Relaxed structures: GaSb/In0.375Ga0.625As0.5Sb0.5 on GaSb(001)

Each layer is strained to the substrate's lattice, and an alloy is one quasirandom cell.

A superlattice of the two layers (As12Ga37In11Sb36), relaxed in r2SCAN:
96
Lattice="8.6394 0 0 0 8.6394 0 0 0 36.2121" pbc="T T T"
Ga 0.022 4.357 0.807
Ga 4.294 4.445 0.782
Ga 4.318 8.548 0.771
Ga 8.635 8.621 0.881
Sb 2.164 4.351 2.343
Sb 6.471 4.375 2.297
Sb 2.183 8.633 2.343
Sb 6.451 8.606 2.341
Ga 2.182 2.172 3.84
Ga 6.454 2.181 3.796
Ga 2.158 6.491 3.876
Ga 6.478 6.477 3.884
Sb 8.628 2.167 5.328
Sb 4.328 2.169 5.369
Sb -0.001 6.484 5.39
Sb 4.316 6.479 5.391
Ga 4.321 0.007 6.893
Ga 8.634 0.018 6.881
Ga 4.319 4.319 6.897
Ga 8.636 4.312 6.885
Sb 2.154 0.007 8.405
Sb 6.481 0.005 8.411
Sb 2.158 4.316 8.406
Sb 6.478 4.318 8.411
Ga 2.158 2.163 9.927
Ga 6.476 2.161 9.93
Ga 2.157 6.478 9.924
Ga 6.477 6.481 9.929
Sb 4.315 2.151 11.444
Sb 8.638 2.17 11.439
Sb 8.637 6.466 11.446
Sb 4.317 6.485 11.455
Ga 0.003 0.003 12.931
Ga 4.312 0.006 12.987
Ga 4.323 4.31 12.956
Ga 8.634 4.313 12.985
Sb 2.128 0.003 14.485
Sb 6.506 0.013 14.464
Sb 2.172 4.305 14.481
Sb 6.464 4.298 14.499
Ga 6.497 2.135 16.039
Ga 2.14 2.157 16.021
Ga 2.149 6.469 15.985
Ga 6.48 6.494 15.964
Sb 4.307 2.05 17.517
Sb 8.624 6.409 17.486
Sb 4.324 6.552 17.461
Sb 0.01 2.23 17.586
In 4.376 4.323 19.092
Ga 8.582 4.369 19.133
Ga 4.31 8.592 19.111
In 0.03 8.588 19.202
As 6.56 4.347 20.541
As 6.348 8.611 20.5
As 2.312 8.507 20.6
Sb 2.091 4.425 20.696
In 6.44 2.144 21.978
In 2.205 2.012 22.113
In 6.392 6.5 22.074
Ga 2.292 6.613 22.198
Sb 0.069 6.616 23.638
Sb 8.594 2.003 23.705
As 4.286 6.523 23.692
Sb 4.366 2.164 23.817
Ga 4.314 4.483 25.117
In 0.019 4.324 25.202
Ga 4.403 8.524 25.212
Ga 8.515 8.606 25.325
Sb 2.163 8.606 26.686
As 6.439 8.581 26.684
Sb 2.297 4.348 26.779
Sb 6.355 4.349 26.752
Ga 6.352 2.016 28.093
Ga 2.301 2.123 28.187
Ga 6.452 6.59 28.174
Ga 2.177 6.508 28.272
Sb 8.627 2.217 29.527
As 8.604 6.443 29.498
As 4.347 6.614 29.538
As 4.345 2.001 29.573
In 4.408 4.328 30.88
Ga 8.544 4.46 30.956
Ga 4.323 8.594 31.015
In 0.022 8.526 31.096
Sb 2.095 4.443 32.446
As 6.55 4.374 32.392
As 6.361 8.609 32.415
As 2.301 8.504 32.489
In 6.481 2.174 33.84
In 2.169 2.068 33.912
In 6.375 6.49 33.975
Ga 2.291 6.562 34.032
Sb 0.087 6.526 35.511
Sb 8.625 2.135 35.602
Sb 4.342 2.186 35.603
As 4.248 6.49 35.555
